Relaxed point defects in SbBi3K4Li8 (Pm-3m)

Each is one defect in a periodic cell, named by the atoms that it adds and removes. Nearby atoms may have rearranged, and its site needn't be the most stable one. Unless it was free, the lattice is the bulk crystal's, which may come from another functional.

K in place of one Sb atom (Bi9K13Li24Sb2, charge -1, atomic moments summing to 0.5 μB), relaxed in r2SCAN:
48
Lattice="7.2991 0 -7.2991 0 7.2991 -7.2991 7.2991 7.2991 7.2991" pbc="T T T"
K 7.3 7.279 -11.012
Li 5.499 5.414 -9.155
Li 9.078 5.512 -9.113
Li 5.557 9.089 -9.126
Li 9.076 9.07 -9.094
K 7.334 3.657 -7.306
K 3.729 7.294 -7.314
Sb 7.295 7.26 -7.337
Bi 10.864 10.882 -7.313
K 14.584 14.58 -7.298
Li 9 8.997 -5.59
Li 5.534 5.463 -5.535
Li 9.105 5.502 -5.508
Li 5.521 9.114 -5.505
Li 5.332 1.973 -5.413
Li 1.999 5.324 -5.422
Li 12.577 12.609 -5.394
K 7.289 7.288 -3.657
Bi 10.875 7.276 -3.707
K 10.843 10.849 -3.731
K 3.639 10.934 -3.656
Bi 7.271 10.889 -3.706
Bi 10.944 14.587 -3.652
K 3.729 3.715 -3.578
Bi 7.311 3.691 -3.606
Bi 3.707 7.296 -3.604
Li 2.009 1.951 -1.897
Li 12.566 5.33 -1.921
Li 12.591 9.253 -1.891
Li 9.272 12.622 -1.891
Li 9.072 5.475 -1.812
Li 5.482 9.081 -1.804
Li 9.049 9.101 -1.764
Li 5.577 5.572 -1.73
K 7.298 3.648 -0.007
Bi 3.724 3.695 0.003
K 3.65 7.29 -0.003
Sb 7.294 7.322 0.03
K 10.869 7.283 0.011
K 7.252 10.928 -0.015
Bi 10.946 10.938 -0.005
Li 5.506 5.5 1.793
Li 9.036 5.499 1.823
Li 5.523 9.077 1.803
Li 9.077 9.159 1.837
Li 2.009 1.949 1.892
Bi 7.292 10.937 3.644
K 7.29 7.299 3.705

K in place of one Bi atom (Bi8K13Li24Sb3, charge +4), relaxed in r2SCAN:
48
Lattice="7.2991 0 -7.2991 0 7.2991 -7.2991 7.2991 7.2991 7.2991" pbc="T T T"
K 7.312 7.166 -10.943
Li 5.494 5.385 -9.183
Li 9.158 5.516 -9.068
Li 9.388 8.748 -8.784
Li 5.202 8.759 -8.784
K 3.433 7.102 -7.507
K 7.31 3.647 -7.398
Bi 10.855 10.954 -7.371
Sb 7.299 7.297 -7.3
Sb 7.285 0.064 -7.227
Bi 3.738 3.628 -7.224
K 7.289 10.944 -7.2
Li 5.206 5.849 -5.818
Li 9.381 5.816 -5.799
Li 2.116 8.778 -5.796
Li 5.248 1.493 -5.746
Li 1.737 5.4 -5.479
Li 5.442 9.097 -5.508
Li 12.781 12.773 -5.484
Li 9.087 9.188 -5.416
Bi 3.733 0.066 -3.673
K 7.219 3.596 -3.653
K 3.536 3.651 -3.652
K 7.278 7.394 -3.655
Bi 10.855 7.221 -3.633
Bi 3.643 7.29 -3.649
K 3.71 10.937 -3.65
K 10.937 10.939 -3.649
Bi 7.312 10.967 -3.621
Li 1.731 1.825 -1.887
Li 9.001 12.674 -1.894
Li 9.093 9.101 -1.821
Li 12.798 9.123 -1.798
Li 5.544 9.188 -1.836
Li 5.464 12.754 -1.827
Li 9.327 5.778 -1.567
Li 5.181 5.813 -1.502
Sb 7.304 7.224 -0.071
Bi 3.651 3.644 -0.005
K 10.944 7.289 -0.009
K 7.293 10.94 -0.001
K 3.854 7.481 0.208
Li 9.095 5.473 1.799
Li 9.112 9.107 1.815
Li 5.548 5.449 1.89
Li 5.579 9.209 1.889
K 7.287 7.29 3.65
Bi 7.265 10.911 3.617

K in place of one Bi atom (Bi8K13Li24Sb3, charge -2), relaxed in r2SCAN:
48
Lattice="7.2991 0 -7.2991 0 7.2991 -7.2991 7.2991 7.2991 7.2991" pbc="T T T"
Bi 7.318 3.66 -10.901
K 7.264 7.145 -10.944
Li 5.513 5.437 -9.063
Li 5.354 8.838 -9.126
Li 9.236 8.876 -9.103
Li 9.133 5.497 -9.049
K 3.556 7.226 -7.361
Bi 3.646 3.642 -7.29
Sb 7.298 7.3 -7.299
Bi 10.955 10.954 -7.309
K 7.301 3.637 -7.207
Li 5.38 1.593 -5.57
Li 1.84 8.881 -5.594
Li 5.466 9.104 -5.557
Li 5.37 5.725 -5.485
Li 9.23 5.77 -5.461
Li 9.078 9.157 -5.54
Li 12.767 12.742 -5.477
Li 1.791 5.493 -5.434
Bi 3.647 7.298 -3.65
Bi 11.024 7.379 -3.659
Bi 7.278 10.941 -3.698
K 10.945 10.946 -3.653
K 3.617 3.638 -3.644
K 7.3 3.644 -3.65
K 7.327 7.461 -3.647
Bi 10.87 14.516 -3.639
Li 5.5 9.109 -1.858
Li 9.019 12.722 -1.872
Li 1.746 1.815 -1.833
Li 12.805 9.098 -1.847
Li 9.135 9.151 -1.817
Li 5.449 5.71 -1.713
Li 9.22 5.703 -1.738
K 7.297 3.666 -0.097
Sb 7.275 14.532 -0.056
Bi 3.646 3.648 -0.002
K 10.948 7.293 0
K 7.3 10.948 -0.001
K 3.742 7.365 0.065
Sb 7.325 7.362 0.054
Li 5.553 5.479 1.832
Li 9.086 5.501 1.849
Li 9.077 9.074 1.821
Li 5.577 9.176 1.868
K 3.673 3.657 3.637
K 7.296 7.3 3.649
Li 5.521 5.517 5.475

K in place of one Bi atom (Bi8K13Li24Sb3, charge -1, atomic moments summing to 0.5 μB), relaxed in r2SCAN:
48
Lattice="7.2991 0 -7.2991 0 7.2991 -7.2991 7.2991 7.2991 7.2991" pbc="T T T"
K 7.277 7.226 -10.953
Li 5.504 5.455 -9.095
Li 9.134 5.504 -9.082
Li 5.387 8.903 -9.019
Li 9.211 8.92 -9.036
K 3.562 7.235 -7.358
K 7.298 3.656 -7.26
Sb 7.299 7.3 -7.299
Bi 10.997 10.954 -7.26
Li 5.395 1.609 -5.591
Li 5.392 5.684 -5.555
Li 9.199 5.701 -5.575
Li 1.859 8.905 -5.562
Li 5.465 9.093 -5.521
Li 9.087 9.141 -5.507
Li 12.776 12.75 -5.494
Li 1.809 5.451 -5.449
K 7.298 3.643 -3.651
K 10.933 3.67 -3.669
Bi 7.28 10.948 -3.68
K 10.947 10.948 -3.651
Bi 10.897 14.537 -3.659
K 3.659 3.624 -3.638
Bi 0.016 3.652 -3.621
Bi 3.647 7.3 -3.649
K 7.316 7.379 -3.641
Bi 10.998 7.357 -3.643
Li 9.031 12.712 -1.882
Li 1.768 1.825 -1.811
Li 9.124 9.143 -1.802
Li 12.809 9.121 -1.828
Li 5.484 9.15 -1.847
Li 5.513 12.789 -1.824
Li 5.432 5.688 -1.744
Li 9.205 5.686 -1.715
Sb 7.283 14.528 -0.061
K 7.295 3.645 -0.04
Bi 3.647 3.65 0.001
K 10.949 7.295 0
K 7.301 10.948 -0.001
Bi 10.901 10.939 -0.039
K 3.736 7.358 0.062
Sb 7.313 7.367 0.062
Li 5.532 5.471 1.813
Li 9.084 5.48 1.829
Li 9.084 9.1 1.821
Li 5.567 9.185 1.88
K 7.297 7.3 3.65

Li in place of one Sb atom (Bi9K12Li25Sb2, charge -2, atomic moments summing to 0.7 μB), relaxed in r2SCAN:
48
Lattice="7.2991 0 -7.2991 0 7.2991 -7.2991 7.2991 7.2991 7.2991" pbc="T T T"
K 7.303 7.295 -10.94
Li 5.482 5.444 -9.098
Li 9.099 5.464 -9.12
Li 5.473 9.109 -9.119
Li 9.103 9.106 -9.085
K 7.312 3.669 -7.291
K 3.618 7.294 -7.303
Sb 7.27 7.258 -7.322
K 7.292 10.936 -7.305
Bi 10.887 10.887 -7.295
Li 5.551 1.789 -5.523
Li 9.053 1.81 -5.511
Li 1.757 5.465 -5.547
Li 5.487 5.468 -5.524
Li 9.104 5.486 -5.491
Li 5.495 9.092 -5.516
Li 9.054 9.061 -5.531
Li 12.822 12.781 -5.521
K 3.661 3.651 -3.662
K 7.293 7.288 -3.654
Bi 10.896 7.286 -3.698
K 3.645 10.941 -3.656
Bi 7.281 10.878 -3.723
K 10.927 10.933 -3.654
Bi 10.945 14.59 -3.654
Bi 7.306 3.701 -3.586
Bi 3.692 7.295 -3.613
Li 1.774 1.8 -1.791
Li 5.534 5.517 -1.776
Li 9.088 5.483 -1.792
Li 5.477 9.091 -1.82
Li 9.108 9.112 -1.789
Li 12.821 9.114 -1.766
Li 5.539 12.765 -1.794
Li 9.032 12.783 -1.784
Bi 3.699 3.69 -0.015
K 3.642 7.288 -0.006
Sb 7.314 7.315 0.013
K 10.966 7.279 -0.007
K 7.275 10.9 -0.015
Bi 10.943 10.94 -0.005
Li 7.294 14.588 -0.006
Li 5.488 5.475 1.771
Li 9.107 5.469 1.808
Li 5.484 9.109 1.812
Li 9.109 9.131 1.793
K 7.283 7.283 3.634
Bi 7.294 10.94 3.645

Li in place of one Sb atom (Bi9K12Li25Sb2, charge -4), relaxed in r2SCAN:
48
Lattice="7.2991 0 -7.2991 0 7.2991 -7.2991 7.2991 7.2991 7.2991" pbc="T T T"
Li 8.985 8.868 -12.79
K 7.297 7.235 -10.821
Li 5.517 5.315 -9.049
Li 9.111 9.093 -9.045
K 7.368 3.531 -7.278
Sb 7.299 7.202 -7.31
K 3.755 7.304 -7.295
K 10.94 7.288 -7.304
K 7.294 10.934 -7.304
Bi 10.844 10.884 -7.273
Li 5.552 1.586 -5.605
Li 5.566 5.391 -5.578
Li 1.725 5.604 -5.635
Li 9.091 5.461 -5.534
Li 5.503 9.125 -5.485
Li 9.028 9.051 -5.529
Li 12.749 9.184 -5.492
Li 9.112 12.718 -5.456
Li 12.843 12.953 -5.515
K 3.663 3.647 -3.712
K 7.29 7.288 -3.659
Bi 10.868 7.276 -3.739
Bi 7.255 10.899 -3.736
Bi 7.329 3.68 -3.575
Bi 3.717 7.306 -3.571
K 10.922 10.94 -3.597
Li 5.472 1.863 -1.858
Li 1.744 1.624 -1.802
Li 1.828 5.394 -1.813
Li 5.563 5.53 -1.773
Li 9.073 5.454 -1.823
Li 5.494 9.114 -1.776
Li 12.86 8.979 -1.673
Li 9.023 9.181 -1.743
Li 9.03 12.991 -1.704
Bi 3.743 3.696 -0.034
K 10.833 7.271 -0.021
Sb 7.289 7.371 0.001
Bi 10.943 10.939 -0.003
K 7.226 11.037 -0.025
Li 7.294 14.589 -0.005
Li 5.482 5.486 1.728
Li 9.081 9.25 1.747
K 7.283 7.345 3.512
K 3.643 3.643 3.645
Bi 10.941 7.292 3.64
Bi 7.294 10.939 3.645
Li 5.614 5.699 5.49

Li in place of one Sb atom (Bi9K12Li25Sb2, charge -3, atomic moments summing to 0.4 μB), relaxed in r2SCAN:
48
Lattice="7.2991 0 -7.2991 0 7.2991 -7.2991 7.2991 7.2991 7.2991" pbc="T T T"
K 7.29 7.269 -10.978
Li 5.545 5.36 -9.095
Li 9.082 5.438 -9.119
Li 9.099 9.09 -9.087
K 7.352 3.568 -7.287
Sb 7.315 7.213 -7.335
K 3.799 7.282 -7.307
K 7.293 10.936 -7.305
Bi 10.853 10.894 -7.282
Li 1.802 5.566 -5.658
Li 5.479 1.677 -5.638
Li 12.745 12.87 -5.594
Li 5.543 5.382 -5.536
Li 9.092 5.483 -5.523
Li 1.817 8.948 -5.549
Li 5.517 9.124 -5.488
Li 9.058 9.057 -5.533
Li 9.082 12.737 -5.437
K 3.647 3.647 -3.688
K 7.292 7.288 -3.656
Bi 10.867 7.281 -3.712
K 3.642 10.939 -3.655
Bi 7.266 10.888 -3.721
Bi 10.942 14.59 -3.656
Bi 7.32 3.689 -3.586
Bi 3.719 7.299 -3.599
K 10.94 10.938 -3.621
Li 5.501 1.844 -1.875
Li 5.531 5.519 -1.775
Li 9.065 5.455 -1.821
Li 12.778 5.625 -1.755
Li 5.493 9.097 -1.788
Li 9.047 9.193 -1.777
Li 1.844 1.705 -1.72
Li 12.783 9.016 -1.653
Li 9.1 12.901 -1.671
Bi 3.733 3.685 -0.026
K 3.644 7.287 -0.007
K 10.788 7.292 -0.007
Sb 7.273 7.363 0.024
Bi 10.944 10.939 -0.005
K 7.24 11.002 -0.016
Li 7.293 14.588 -0.005
Li 5.488 5.485 1.774
Li 5.499 9.141 1.81
Li 9.05 9.211 1.791
Bi 7.293 10.939 3.645
K 7.291 7.31 3.667

Li in place of one Bi atom (Bi8K12Li25Sb3, charge -4), relaxed in r2SCAN:
48
Lattice="7.2991 0 -7.2991 0 7.2991 -7.2991 7.2991 7.2991 7.2991" pbc="T T T"
Bi 7.298 3.71 -10.953
K 7.237 7.368 -10.972
Li 8.982 9.23 -9.258
Li 9.088 5.622 -9.168
Li 5.454 5.578 -9.103
K 7.283 3.695 -7.442
Sb 7.3 7.295 -7.298
K 3.627 7.306 -7.235
K 7.306 10.889 -7.156
Bi 11.011 10.949 -7.229
Li 5.668 2.012 -5.481
Li 8.975 5.322 -5.455
Li 9.125 8.992 -5.501
Li 12.796 12.799 -5.468
Li 8.995 2.044 -5.365
Li 1.745 5.566 -5.433
Li 5.491 8.971 -5.432
Li 5.595 5.339 -5.331
K 3.572 3.612 -3.668
Bi 3.64 7.29 -3.651
Bi 11.023 7.346 -3.681
Bi 7.284 10.872 -3.652
K 10.938 10.938 -3.654
Li 7.289 3.641 -3.649
K 7.337 7.217 -3.627
K 3.702 10.968 -3.632
Bi 10.856 14.533 -3.624
Li 5.579 5.236 -1.932
Li 5.535 9.02 -1.87
Li 12.771 9.076 -1.886
Li 1.804 1.739 -1.784
Li 5.605 1.975 -1.841
Li 8.907 5.274 -1.82
Li 9.088 9.074 -1.835
Li 5.503 12.799 -1.8
Li 9.04 12.763 -1.831
K 3.663 7.274 -0.063
Bi 10.873 10.93 -0.072
Bi 3.642 3.639 0.002
K 10.943 7.29 -0.003
K 7.294 10.94 -0.002
Sb 7.34 7.346 0.102
Li 5.475 5.534 1.787
Li 5.546 9.119 1.827
Li 9.079 9.076 1.795
Li 9.114 5.508 1.88
K 7.29 7.289 3.647
Sb 7.243 7.231 7.195

Li in place of one Bi atom (Bi8K12Li25Sb3, charge -3, atomic moments summing to 0.4 μB), relaxed in r2SCAN:
48
Lattice="7.2991 0 -7.2991 0 7.2991 -7.2991 7.2991 7.2991 7.2991" pbc="T T T"
Bi 7.258 3.697 -10.907
K 7.242 7.321 -10.948
Li 9.081 9.206 -9.312
Li 5.496 5.516 -9.072
Li 9.035 5.581 -9.086
K 7.274 3.636 -7.256
K 3.646 7.303 -7.261
Sb 7.295 7.289 -7.298
Bi 11.016 10.944 -7.256
Li 1.747 5.582 -5.48
Li 5.551 9.002 -5.508
Li 9.082 9.053 -5.526
Li 12.784 12.788 -5.482
Li 5.491 1.951 -5.359
Li 9.096 5.364 -5.368
Li 9.076 1.949 -5.292
Li 5.496 5.368 -5.284
Li 7.292 3.64 -3.65
Bi 3.639 7.289 -3.651
Bi 11.018 7.333 -3.674
K 3.8 10.935 -3.656
Bi 7.32 10.886 -3.691
K 10.938 10.94 -3.652
K 3.473 3.646 -3.649
K 7.335 7.256 -3.645
Bi 10.861 14.547 -3.628
Li 5.501 5.321 -2.011
Li 5.483 1.935 -1.94
Li 9.092 5.332 -1.937
Li 5.535 9.008 -1.825
Li 9.095 9.091 -1.821
Li 12.78 9.097 -1.843
Li 5.518 12.808 -1.794
Li 9.064 12.761 -1.834
Li 1.766 1.756 -1.748
Sb 7.268 14.513 -0.086
Bi 3.642 3.639 -0.002
K 7.31 3.646 -0.039
K 3.646 7.281 -0.041
K 10.942 7.292 -0.003
K 7.293 10.941 -0.002
Bi 10.868 10.938 -0.05
Sb 7.318 7.367 0.084
Li 5.514 5.522 1.747
Li 9.102 5.49 1.839
Li 5.521 9.122 1.832
Li 9.062 9.067 1.791
K 7.289 7.29 3.648

One Sb vacancy (Bi24K32Li64Sb7, charge +3), relaxed in r2SCAN:
127
Lattice="14.5981 0 0 0 14.5981 0 0 0 14.5981" pbc="T T T"
Sb 7.297 0.002 0.002
K 11.027 0.007 0.009
K 0.002 3.563 0.004
K 7.301 3.634 0.008
Bi 10.991 3.617 0.01
K 3.634 7.296 0
Sb 7.299 7.299 0
K 10.963 7.302 0
Bi 10.981 10.989 0.003
Li 5.495 1.787 1.785
Li 9.119 1.81 1.808
Li 1.8 5.494 1.8
Li 5.529 5.527 1.817
Li 9.087 5.521 1.817
Li 12.813 5.504 1.794
Li 1.793 9.098 1.784
Li 5.517 9.08 1.805
Li 9.084 9.089 1.814
Li 12.797 9.108 1.802
Li 5.506 12.809 1.796
Li 9.093 12.804 1.787
Li 2.162 2.148 2.149
Li 12.455 12.449 2.14
Li 2.144 12.457 2.145
Li 12.459 2.159 2.157
K 0.002 0.004 3.558
K 7.302 0.008 3.632
Bi 10.993 0.01 3.615
Bi 0.007 3.619 3.621
K 0.005 7.302 3.639
Bi 3.651 7.303 3.65
Bi 0 10.989 3.609
Bi 7.299 10.954 3.645
Bi 3.614 14.595 3.61
Bi 7.319 3.658 3.658
K 7.302 7.31 3.651
Bi 10.955 7.312 3.657
K 3.76 10.834 3.743
K 3.776 3.767 3.77
K 10.866 3.78 3.779
K 10.837 10.857 3.765
Li 1.794 1.794 5.493
Li 5.528 1.813 5.531
Li 9.089 1.817 5.52
Li 12.817 1.791 5.501
Li 1.822 5.512 5.512
Li 5.562 5.549 5.549
Li 9.058 5.545 5.548
Li 12.791 5.539 5.54
Li 1.816 9.091 5.518
Li 5.535 9.055 5.537
Li 9.062 9.063 5.544
Li 12.782 9.082 5.507
Li 1.795 12.797 5.49
Li 5.514 12.785 5.51
Li 9.079 12.792 5.52
Li 12.811 12.818 5.496
K 3.631 0 7.298
Sb 7.299 0 7.299
K 10.965 -0.001 7.3
Sb 14.595 -0.001 7.299
K 0.008 3.641 7.302
Bi 3.651 3.648 7.305
K 7.301 3.65 7.309
Bi 10.956 3.657 7.31
Sb -0.001 7.302 7.297
K 3.642 7.291 7.293
Sb 7.297 7.299 7.3
K 10.957 7.308 7.305
Bi 3.642 10.942 7.288
K 7.298 10.948 7.29
Bi 10.946 10.949 7.294
K 14.588 10.959 7.296
Li 9.036 9.046 9.049
Li 1.786 1.781 9.102
Li 5.518 1.806 9.079
Li 9.085 1.813 9.089
Li 12.801 1.801 9.108
Li 1.816 5.517 9.09
Li 5.536 5.534 9.055
Li 9.063 5.546 9.061
Li 12.782 5.508 9.08
Li 1.807 9.061 9.057
Li 5.54 9.054 9.052
Li 12.775 9.089 9.085
Li 1.779 12.806 9.098
Li 5.51 12.78 9.078
Li 9.068 12.785 9.067
Li 12.803 12.804 9.106
K 3.76 3.742 10.833
K 3.731 10.819 10.819
K 10.82 10.833 10.828
K 10.838 3.765 10.855
Bi 3.642 7.287 10.942
K 7.295 7.288 10.948
Bi 10.947 7.296 10.948
Bi 7.279 10.941 10.941
Bi 10.983 0.004 10.989
Bi -0.001 3.61 10.988
Bi 7.299 3.645 10.954
K 14.59 7.297 10.957
Bi 14.591 10.979 10.977
Bi 3.604 14.588 10.983
K 7.297 14.59 10.968
K 14.596 14.594 11.04
Li 2.139 12.439 12.442
Li 12.436 12.451 12.45
Li 2.144 2.148 12.458
Li 12.454 2.141 12.453
Li 5.504 1.796 12.812
Li 9.092 1.789 12.804
Li 1.799 5.491 12.795
Li 5.515 5.509 12.785
Li 9.081 5.519 12.794
Li 12.806 5.501 12.814
Li 1.785 9.094 12.804
Li 5.511 9.078 12.781
Li 9.07 9.07 12.782
Li 12.796 9.104 12.798
Li 5.478 12.788 12.79
Li 9.103 12.813 12.815
Bi 3.616 3.61 14.595
Sb 14.595 7.3 14.597
Bi 3.607 10.981 14.589
K 7.298 10.965 14.591
K 14.596 11.035 14.593
K 3.57 14.591 14.591

Bi in place of one K atom (Bi25K31Li64Sb8, charge +2), relaxed in r2SCAN:
128
Lattice="14.5981 0 0 0 14.5981 0 0 0 14.5981" pbc="T T T"
K 7.301 3.64 0.003
Bi 10.95 3.642 0.022
Sb 0.008 7.293 0.004
K 3.649 7.302 -0.001
Sb 7.308 7.289 0.004
Bi 3.654 10.941 0.027
Bi 10.953 10.937 0
Sb 0.001 14.589 0.006
K 3.649 14.589 0.007
Sb 7.303 14.589 0.007
Bi 3.643 3.653 0.115
Li 12.776 1.746 1.742
Li 12.785 5.541 1.748
Li 1.748 9.115 1.749
Li 5.57 9.114 1.743
Li 9.117 1.742 1.758
Li 1.83 1.822 1.84
Li 5.465 1.827 1.848
Li 1.824 5.471 1.826
Li 5.471 5.466 1.833
Li 9.123 5.541 1.754
Li 9.119 9.108 1.798
Li 12.784 9.111 1.797
Li 1.747 12.775 1.764
Li 5.551 12.762 1.753
Li 9.12 12.773 1.812
Li 12.78 12.769 1.798
Bi 0.103 3.638 3.648
Bi 3.628 3.659 3.616
Bi 3.649 7.188 3.647
Bi 10.95 0.011 3.655
Bi 3.645 0.088 3.658
Bi 7.199 3.646 3.655
K 10.948 3.64 3.655
K 0.001 7.298 3.654
K 7.306 7.292 3.657
Bi 10.948 7.271 3.654
Bi 0.022 10.941 3.655
K 3.649 10.937 3.657
Bi 7.276 10.936 3.654
K 10.95 10.937 3.656
K 7.294 14.586 3.659
K 14.587 14.59 3.658
Li 1.853 1.831 5.467
Li 5.435 1.849 5.451
Li 5.45 5.434 5.458
Li 1.838 5.452 5.473
Li 9.118 9.103 5.516
Li 12.781 9.098 5.509
Li 9.113 12.769 5.509
Li 12.78 12.771 5.513
Li 9.109 1.743 5.557
Li 12.771 1.738 5.561
Li 9.115 5.535 5.561
Li 12.78 5.547 5.554
Li 1.745 9.108 5.565
Li 5.551 9.099 5.557
Li 1.732 12.777 5.559
Li 5.548 12.769 5.557
Bi 3.649 3.633 7.218
K 7.295 3.634 7.308
Bi 10.949 3.636 7.285
K 14.597 3.639 7.303
Sb -0.001 7.282 7.304
K 3.653 7.284 7.31
Sb 7.3 7.286 7.305
K 10.949 7.308 7.328
Bi 3.647 10.934 7.28
K 7.319 10.934 7.323
Bi 10.946 10.938 7.307
K 14.572 10.935 7.329
K 3.655 14.579 7.313
Sb 7.295 14.581 7.307
K 10.944 14.564 7.328
Sb 14.592 14.587 7.306
Li 1.745 1.734 9.111
Li 5.544 1.734 9.125
Li 9.113 1.785 9.123
Li 12.785 1.783 9.122
Li 1.765 5.519 9.128
Li 5.546 5.532 9.132
Li 9.115 5.487 9.121
Li 12.785 5.488 9.126
Li 1.804 9.106 9.115
Li 5.5 9.104 9.118
Li 9.122 9.112 9.115
Li 12.779 9.101 9.128
Li 1.788 12.769 9.12
Li 5.506 12.763 9.12
Li 9.116 12.758 9.116
Li 12.776 12.768 9.122
K 7.33 7.313 10.945
K 14.584 7.309 10.947
Bi 7.304 10.936 10.95
K 7.327 14.555 10.946
Bi 10.947 14.583 10.949
Bi 3.652 0.01 10.96
Bi 0.027 3.638 10.955
K 3.655 3.629 10.971
Bi 7.277 3.634 10.96
K 10.953 3.635 10.954
Bi 3.654 7.265 10.957
Bi 10.954 7.291 10.954
Bi 0.001 10.934 10.954
K 3.653 10.933 10.955
K 10.953 10.934 10.952
K 14.577 14.559 10.952
Li 1.736 1.722 12.783
Li 5.574 1.71 12.787
Li 9.112 1.783 12.784
Li 12.783 1.781 12.786
Li 9.118 5.492 12.783
Li 12.784 5.498 12.778
Li 1.753 5.552 12.781
Li 5.57 5.567 12.794
Li 1.793 9.111 12.783
Li 5.52 9.108 12.785
Li 9.121 9.111 12.78
Li 12.793 9.107 12.778
Li 1.808 12.771 12.785
Li 5.497 12.774 12.789
Li 9.13 12.77 12.773
Li 12.772 12.767 12.785
K 14.596 3.644 14.593
K 10.952 7.313 14.579
K 7.329 10.948 14.573
K 14.581 10.945 14.579
K 10.944 14.567 14.581

One Bi vacancy (Bi23K32Li64Sb8, charge +3), relaxed in r2SCAN:
127
Lattice="14.5981 0 0 0 14.5981 0 0 0 14.5981" pbc="T T T"
Sb 14.594 0.038 0.036
Bi 3.596 3.64 0.038
K 7.296 3.644 0.017
Bi 10.996 3.652 0.048
Sb 0 7.258 0.04
Sb 7.299 7.291 0.007
Bi 10.945 10.945 0.002
K 14.591 10.953 0.003
K 0 3.641 0.082
Li 2.088 1.484 1.488
Li 12.492 1.493 1.495
Li 2.088 5.809 1.499
Li 12.508 5.805 1.494
Li 5.476 1.81 1.811
Li 9.116 1.838 1.838
Li 5.496 5.471 1.831
Li 9.1 5.469 1.827
Li 1.799 9.117 1.812
Li 5.515 9.125 1.8
Li 9.081 9.135 1.806
Li 12.799 9.127 1.83
Li 1.795 12.766 1.827
Li 5.512 12.761 1.796
Li 9.069 12.757 1.796
Li 12.797 12.784 1.816
Bi 3.598 0.036 3.64
K 7.297 0.017 3.643
K 0.001 0.071 3.641
K 3.568 3.641 3.641
Bi 7.299 3.649 3.649
Bi 3.603 7.252 3.649
Bi -0.001 10.949 3.649
Bi 7.299 10.948 3.649
K 10.955 10.958 3.648
Bi 10.994 0.047 3.65
K 11.028 3.658 3.657
K -0.001 7.231 3.657
K 7.3 7.283 3.656
Bi 10.999 7.262 3.658
K 3.642 10.939 3.65
Li 5.497 1.83 5.472
Li 9.102 1.828 5.468
Li 5.482 5.46 5.46
Li 9.121 5.489 5.488
Li 1.802 9.113 5.484
Li 5.528 9.141 5.503
Li 9.086 9.136 5.503
Li 12.802 9.132 5.472
Li 1.798 12.771 5.467
Li 5.516 12.761 5.492
Li 9.083 12.773 5.499
Li 12.799 12.78 5.485
Li 2.09 1.494 5.805
Li 12.509 1.49 5.8
Li 2.105 5.806 5.802
Li 12.51 5.815 5.81
K 0 3.658 7.216
Sb 0 0.04 7.259
Sb 7.3 0.009 7.291
Bi 3.602 3.647 7.251
K 7.302 3.655 7.282
Bi 11.002 3.659 7.261
Sb 0.004 7.262 7.262
Sb 7.311 7.305 7.305
K 0.007 10.946 7.295
Bi 3.653 10.95 7.297
K 7.305 10.96 7.304
Bi 10.953 10.958 7.304
K 3.773 7.394 7.398
K 10.869 7.412 7.413
K 3.758 14.494 7.385
K 10.841 14.514 7.401
Li 1.796 1.815 9.113
Li 5.514 1.801 9.125
Li 9.081 1.805 9.136
Li 12.805 1.836 9.121
Li 1.796 5.476 9.111
Li 5.529 5.499 9.145
Li 9.087 5.503 9.137
Li 12.808 5.468 9.127
Li 1.828 9.124 9.125
Li 1.821 12.771 9.137
Li 12.778 12.762 9.125
Li 5.553 9.16 9.159
Li 9.064 9.159 9.16
Li 12.778 9.156 9.158
Li 5.53 12.735 9.153
Li 9.068 12.747 9.161
Bi 10.946 0.003 10.944
Bi 0 3.649 10.948
K 3.639 3.649 10.941
Bi 7.299 3.649 10.949
K 0.009 7.293 10.945
Bi 0 10.949 10.948
K 3.647 10.937 10.94
Bi 7.299 10.948 10.948
Bi 3.647 14.593 10.939
K 7.292 14.594 10.937
K 14.589 0.006 10.951
K 10.958 3.648 10.957
Bi 3.652 7.295 10.953
K 7.306 7.303 10.961
Bi 10.951 7.303 10.958
K 10.951 10.959 10.957
Li 5.53 9.15 12.737
Li 9.069 9.162 12.744
Li 1.821 12.741 12.738
Li 5.534 12.738 12.737
Li 9.046 12.736 12.737
Li 1.789 1.83 12.771
Li 5.511 1.796 12.76
Li 9.069 1.799 12.754
Li 12.802 1.822 12.787
Li 1.793 5.464 12.775
Li 5.517 5.493 12.761
Li 9.083 5.498 12.771
Li 12.801 5.484 12.783
Li 1.82 9.134 12.772
Li 12.777 9.125 12.761
Li 12.769 12.772 12.77
K 3.757 7.383 14.496
K 10.84 7.402 14.512
K 3.729 14.485 14.484
K 10.824 14.501 14.5
Bi 3.645 10.938 14.593
K 7.294 10.937 14.592
Sb 7.288 14.592 14.592
